Relaxed crystal structures

Al2O(P2O7) (C2/c), relaxed in r2SCAN:
{"group": "C2/c", "cell": {"a": 7.281, "b": 13.007, "c": 7.017, "beta": 118.86}, "sites": [["Al", "8f", 0.1404, 0.1078, 0.0741], ["P", "8f", 0.5118, 0.1646, 0.5438], ["O", "4a", 0, 0, 0], ["O", "4e", 0.5, 0.1219, 0.75], ["O", "8f", 0.2751, 0.134, 0.9258], ["O", "8f", 0.3367, 0.1113, 0.3506], ["O", "8f", 0.0153, 0.2197, 0.4643]]}

Al2O(P2O7) (Cc), relaxed in r2SCAN:
{"group": "Cc", "cell": {"a": 8.501, "b": 5.13, "c": 9.313, "beta": 111.78}, "sites": [["Al", "4a", 0, 0.1845, 0], ["P", "4a", 0.2852, 0.3197, 0.141], ["O", "4a", 0.8942, 0.9887, 0.0819], ["O", "4a", 0.8861, 0.2506, 0.8089], ["O", "4a", 0.1131, 0.4512, 0.1197], ["O", "4a", 0.2169, 0.0742, 0.0397]]}

Al2O(P2O7) (P-1), relaxed in r2SCAN:
{"group": "P-1", "cell": {"a": 4.994, "b": 5.116, "c": 8.249, "alpha": 105.46, "beta": 93.22, "gamma": 120.6}, "sites": [["Al", "2i", 0.4518, 0.8169, 0.2881], ["P", "2i", 0.0602, 0.048, 0.1385], ["O", "2i", 0.1756, 0.3987, 0.2324], ["O", "2i", 0.7594, 0.8189, 0.1863], ["O", "2i", 0.3192, -0.0212, 0.1634], ["O", "2i", 0.6787, 1.0526, 0.5067]]}

Al2O(P2O7) (P21/c), relaxed in r2SCAN:
{"group": "P2_1/n", "cell": {"a": 5.369, "b": 7.242, "c": 7.895, "beta": 97.49}, "sites": [["Al", "4e", 0.3988, 0.8129, 0.058], ["P", "4e", 0.5723, 0.4526, 0.2702], ["O", "4e", 0.4893, 0.6473, 0.2245], ["O", "4e", 0.8354, 0.4686, 0.3858], ["O", "4e", 0.602, 0.3396, 0.1135], ["O", "4e", 0.396, 0.3583, 0.378]]}

Al2O(P2O7) (P21/c), relaxed in r2SCAN:
{"group": "P2_1/n", "cell": {"a": 4.982, "b": 7.729, "c": 7.583, "beta": 95.02}, "sites": [["Al", "4e", 1.0963, 0.1512, 0.1055], ["P", "4e", 0.5268, 0.2822, 0.2096], ["O", "4e", 0.0312, 0.0834, 0.8703], ["O", "4e", 0.8295, 0.1635, 0.5546], ["O", "4e", 0.8155, 0.2603, 0.1697], ["O", "4e", 0.3857, 0.1163, 0.2665]]}

Al2O(P2O7) (P-1), relaxed in r2SCAN:
{"group": "P-1", "cell": {"a": 5.054, "b": 6.969, "c": 8.883, "alpha": 99.71, "beta": 85.11, "gamma": 90.8}, "sites": [["Al", "2i", 0.9914, 0.1444, 0.1269], ["Al", "2i", 1.0103, 0.658, 0.1169], ["P", "2i", 0.4717, 0.6674, 0.3254], ["P", "2i", 0.4611, 0.2357, 0.3421], ["O", "2i", 0.1043, 0.8958, 0.0748], ["O", "2i", 1.0414, 0.3934, 0.0911], ["O", "2i", 0.5385, 0.4572, 0.3539], ["O", "2i", 0.5234, 0.7956, 0.4854], ["O", "2i", 0.1891, 0.6892, 0.2974], ["O", "2i", 0.6749, 0.7123, 0.2056], ["O", "2i", 0.1843, 0.1961, 0.3035], ["O", "2i", 0.677, 0.1251, 0.2418]]}
